Relaxed structures from a DFT study of gaseous GaH(OMe)2; name: hydridodimethoxogallium

They can include metastable forms and fragments. An ion may have rearranged or come apart. Learned potentials proposed many of the starting structures.

The neutral form of GaH(OMe)2 (2 C, 1 Ga, 7 H and 2 O atoms, singlet), relaxed in ωB97X-D3(BJ):
12
pbc="F F F"
Ga -0.85 -0.071 0.773
H -1.404 -0.079 2.214
C -1.368 -0.22 -1.971
O -1.888 -0.235 -0.651
H -0.28 -0.103 -1.993
H -1.627 -1.157 -2.475
H -1.819 0.607 -2.53
C 1.876 0.256 1.365
O 0.878 0.106 0.377
H 1.471 0.258 2.387
H 2.41 1.2 1.213
H 2.6 -0.562 1.29

The cation of GaH(OMe)2 (2 C, 1 Ga, 7 H and 2 O atoms, charge +1, doublet), relaxed in ωB97X-D3(BJ):
12
pbc="F F F"
Ga -1.314 -0.2 0.843
H -1.554 -0.25 2.339
C -1.367 -0.266 -1.901
O -2.072 -0.283 -0.729
H 0.609 0.131 -0.672
H -1.092 -1.236 -2.309
H -1.58 0.571 -2.557
C 1.757 0.323 1.038
O 0.513 0.089 0.298
H 1.509 0.243 2.094
H 2.116 1.322 0.802
H 2.475 -0.443 0.754

The anion of GaH(OMe)2 (2 C, 1 Ga, 7 H and 2 O atoms, charge -1, doublet), relaxed in ωB97X-D3(BJ):
12
pbc="F F F"
Ga -1.14 -0.355 1.216
H -2.244 0.296 2.197
C -0.929 -0.232 -1.6
O -1.82 -0.224 -0.536
H -0.235 0.625 -1.58
H -0.305 -1.146 -1.634
H -1.479 -0.185 -2.556
C 1.653 0.228 0.888
O 0.415 0.711 1.287
H 1.899 -0.752 1.334
H 2.449 0.93 1.191
H 1.736 0.103 -0.207
